Relaxed crystal structures

Na2CaMgSb2 (Pmc21), relaxed in r2SCAN+rVV10:
{"group": "Pmc2_1", "cell": {"a": 4.706, "b": 9.037, "c": 7.774}, "sites": [["Na", "2a", 0, 0.1657, 0], ["Na", "2b", 0.5, 0.0827, 0.3184], ["Ca", "2a", 0, 0.4434, 0.3608], ["Mg", "2b", 0.5, 0.3128, 0.7023], ["Sb", "2a", 0, 0.1627, 0.6012], ["Sb", "2b", 0.5, 0.382, 0.0751]]}

Na2SrCdSb2 (Pmc21), relaxed in r2SCAN+rVV10:
{"group": "Pmc2_1", "cell": {"a": 4.764, "b": 9.087, "c": 8.056}, "sites": [["Na", "2a", 0, 0.1668, 0], ["Na", "2b", 0.5, 0.0779, 0.3249], ["Sr", "2a", 0, 0.442, 0.3689], ["Cd", "2b", 0.5, 0.312, 0.7116], ["Sb", "2a", 0, 0.1542, 0.6157], ["Sb", "2b", 0.5, 0.3745, 0.0831]]}

Cs2BaHgSb2 (Pmc21), relaxed in r2SCAN+rVV10:
{"group": "Pmc2_1", "cell": {"a": 4.964, "b": 10.469, "c": 9.357}, "sites": [["Cs", "2a", 0, 0.166, 0], ["Cs", "2b", 0.5, 0.0797, 0.3174], ["Ba", "2a", 0, 0.4739, 0.371], ["Hg", "2b", 0.5, 0.3301, 0.6406], ["Sb", "2a", 0, 0.1909, 0.6067], ["Sb", "2b", 0.5, 0.3991, 0.1099]]}

Rb2SrHgSb2 (Pmc21), relaxed in r2SCAN+rVV10:
{"group": "Pmc2_1", "cell": {"a": 4.992, "b": 10.13, "c": 8.233}, "sites": [["Rb", "2a", 0, 0.1607, 0], ["Rb", "2b", 0.5, 0.0752, 0.3106], ["Sr", "2a", 0, 0.4634, 0.3355], ["Hg", "2b", 0.5, 0.324, 0.6902], ["Sb", "2a", 0, 0.1963, 0.5816], ["Sb", "2b", 0.5, 0.3947, 0.0561]]}

Rb2BaHgSb2 (Pmc21), relaxed in r2SCAN+rVV10:
{"group": "Pmc2_1", "cell": {"a": 4.941, "b": 10.067, "c": 9.237}, "sites": [["Rb", "2a", 0, 0.1667, 0], ["Rb", "2b", 0.5, 0.0783, 0.3252], ["Ba", "2a", 0, 0.4677, 0.3722], ["Hg", "2b", 0.5, 0.3259, 0.6493], ["Sb", "2a", 0, 0.1793, 0.6149], ["Sb", "2b", 0.5, 0.3925, 0.108]]}

Cs2SrHgSb2 (Pmc21), relaxed in r2SCAN+rVV10:
{"group": "Pmc2_1", "cell": {"a": 5.068, "b": 10.545, "c": 8.276}, "sites": [["Cs", "2a", 0, 0.1597, 0], ["Cs", "2b", 0.5, 0.0771, 0.3156], ["Sr", "2a", 0, 0.4692, 0.3255], ["Hg", "2b", 0.5, 0.3302, 0.6866], ["Sb", "2a", 0, 0.2139, 0.5748], ["Sb", "2b", 0.5, 0.3995, 0.0492]]}

Na2YbCdSb2 (Pmc21), relaxed in r2SCAN+rVV10:
{"group": "Pmc2_1", "cell": {"a": 4.616, "b": 9.124, "c": 7.695}, "sites": [["Na", "2a", 0, 0.1695, 0], ["Na", "2b", 0.5, 0.0774, 0.316], ["Yb", "2a", 0, 0.4441, 0.3753], ["Cd", "2b", 0.5, 0.313, 0.7116], ["Sb", "2a", 0, 0.1573, 0.5961], ["Sb", "2b", 0.5, 0.3811, 0.0911]]}

Na2SrHgSb2 (Pmc21), relaxed in r2SCAN+rVV10:
{"group": "Pmc2_1", "cell": {"a": 4.741, "b": 9.075, "c": 8.075}, "sites": [["Na", "2a", 0, 0.1686, 0], ["Na", "2b", 0.5, 0.0756, 0.3258], ["Sr", "2a", 0, 0.445, 0.3732], ["Hg", "2b", 0.5, 0.3125, 0.7138], ["Sb", "2a", 0, 0.1528, 0.6167], ["Sb", "2b", 0.5, 0.3718, 0.0898]]}

Na2SrHgSb2 (P21/m), relaxed in r2SCAN+rVV10:
{"group": "P2_1/m", "cell": {"a": 8.413, "b": 4.786, "c": 8.721, "beta": 87.61}, "sites": [["Hg", "2e", 0.215, 0.25, 0.0747], ["Na", "2e", 0.6272, 0.25, 0.4293], ["Sr", "2e", 0.0016, 0.25, 0.718], ["Na", "2e", 0.5328, 0.25, 0.8224], ["Sb", "2e", 0.251, 0.25, 0.3947], ["Sb", "2e", 0.7698, 0.25, 0.1016]]}

Na2SrHgSb2 (P3m1), relaxed in r2SCAN+rVV10:
{"group": "P3m1", "cell": {"a": 4.981, "c": 8.099}, "sites": [["Sr", "1a", 0, 0, 0], ["Na", "1a", 0, 0, 0.5137], ["Sb", "1b", "1/3", "2/3", 0.2968], ["Hg", "1c", "2/3", "1/3", 0.1937], ["Sb", "1c", "2/3", "1/3", 0.8021], ["Na", "1b", "1/3", "2/3", 0.6934]]}

Na2SrHgSb2 (Pmn21), relaxed in r2SCAN+rVV10:
{"group": "Pmn2_1", "cell": {"a": 4.783, "b": 7.982, "c": 9.148}, "sites": [["Hg", "2a", 0, 0.8578, 0.077], ["Sb", "2a", 0, 0.0064, 0.4483], ["Na", "2a", 0, 0.7627, 0.7227], ["Na", "2a", 0, 0.3969, 0.4753], ["Sb", "2a", 0, 0.5115, 0.1639], ["Sr", "2a", 0, 0.2666, 0.8526]]}
